Relaxed crystal structures

Nd2AuSi3 (Imm2), relaxed in r2SCAN:
{"group": "Imm2", "cell": {"a": 4.137, "b": 4.295, "c": 14.322}, "sites": [["Nd", "2a", 0, 0, 0], ["Nd", "2b", 0, 0.5, 0.2625], ["Au", "2a", 0, 0, 0.5924], ["Si", "2a", 0, 0, 0.4232], ["Si", "2b", 0, 0.5, 0.6741], ["Si", "2b", 0, 0.5, 0.8379]]}

Ca2AuSi (Amm2), relaxed in r2SCAN:
{"group": "Amm2", "cell": {"a": 4.431, "b": 4.547, "c": 10.079}, "sites": [["Ca", "2a", 0, 0, 0.14], ["Si", "2a", 0, 0, 0.4433], ["Ca", "2b", 0.5, 0, 0.8522], ["Au", "2b", 0.5, 0, 0.5524]]}

La2AuSi (Amm2), relaxed in r2SCAN:
{"group": "Amm2", "cell": {"a": 4.439, "b": 4.366, "c": 11.285}, "sites": [["La", "2a", 0, 0, 0.14], ["Si", "2a", 0, 0, 0.4258], ["La", "2b", 0.5, 0, 0.8654], ["Au", "2b", 0.5, 0, 0.5784]]}

Ca4AuSi3 (Amm2), relaxed in r2SCAN:
{"group": "Amm2", "cell": {"a": 8.252, "b": 4.359, "c": 10.888}, "sites": [["Ca", "2a", 0, 0, 0.8529], ["Ca", "2b", 0.5, 0, 0.85], ["Ca", "4c", 0.2526, 0, 0.1353], ["Au", "2a", 0, 0, 0.5618], ["Si", "4c", 0.259, 0, 0.4281], ["Si", "2b", 0.5, 0, 0.5503]]}

Ac2AuSi (Amm2), relaxed in r2SCAN:
{"group": "Amm2", "cell": {"a": 4.601, "b": 4.507, "c": 11.693}, "sites": [["Ac", "2a", 0, 0, 0.14], ["Si", "2a", 0, 0, 0.4279], ["Ac", "2b", 0.5, 0, 0.8678], ["Au", "2b", 0.5, 0, 0.5819]]}

CaAuSi (Imm2), relaxed in r2SCAN:
{"group": "Imm2", "cell": {"a": 4.445, "b": 7.086, "c": 7.631}, "sites": [["Ca", "2a", 0, 0, 0.54], ["Ca", "2b", 0, 0.5, 0.4645], ["Au", "4d", 0, 0.2221, 0.1654], ["Si", "4d", 0, 0.3205, 0.833]]}

Ca3Au2Si2 (Imm2), relaxed in r2SCAN:
{"group": "Imm2", "cell": {"a": 4.282, "b": 4.44, "c": 17.696}, "sites": [["Ca", "2a", 0, 0, 0], ["Ca", "2b", 0, 0.5, 0.6836], ["Ca", "2b", 0, 0.5, 0.3129], ["Au", "2a", 0, 0, 0.5654], ["Si", "2a", 0, 0, 0.4287], ["Si", "2b", 0, 0.5, 0.136], ["Au", "2b", 0, 0.5, 0.8629]]}

Ac3Au2Si2 (Immm), relaxed in r2SCAN:
{"group": "Immm", "cell": {"a": 4.466, "b": 4.467, "c": 19.782}, "sites": [["Ac", "2a", 0, 0, 0], ["Ac", "4j", 0.5, 0, 0.1787], ["Si", "4i", 0, 0, 0.439], ["Au", "4j", 0.5, 0, 0.364]]}

La3Au2Si2 (Immm), relaxed in r2SCAN:
{"group": "Immm", "cell": {"a": 4.363, "b": 4.3, "c": 19.213}, "sites": [["La", "2a", 0, 0, 0], ["La", "4j", 0.5, 0, 0.1796], ["Si", "4i", 0, 0, 0.4379], ["Au", "4j", 0.5, 0, 0.3616]]}

Ac3Au2Si2 (Imm2), relaxed in r2SCAN:
{"group": "Imm2", "cell": {"a": 4.464, "b": 4.477, "c": 19.737}, "sites": [["Ac", "2a", 0, 0, 0], ["Ac", "2b", 0, 0.5, 0.6823], ["Ac", "2b", 0, 0.5, 0.3205], ["Au", "2a", 0, 0, 0.5641], ["Si", "2a", 0, 0, 0.4381], ["Si", "2b", 0, 0.5, 0.1377], ["Au", "2b", 0, 0.5, 0.8591]]}

Ac3Au2Si2 (C2/m), relaxed in r2SCAN:
{"group": "C2/m", "cell": {"a": 20.284, "b": 4.449, "c": 8.966, "beta": 102.91}, "sites": [["Ac", "2a", 0, 0, 0], ["Ac", "2c", 0, 0, 0.5], ["Ac", "4i", 0.6799, 0, 0.0886], ["Ac", "4i", 0.6848, 0, 0.599], ["Au", "4i", 0.564, 0, 0.2855], ["Si", "4i", 0.4372, 0, 0.219], ["Si", "4i", 0.1386, 0, 0.3205], ["Au", "4i", 0.8614, 0, 0.1806]]}
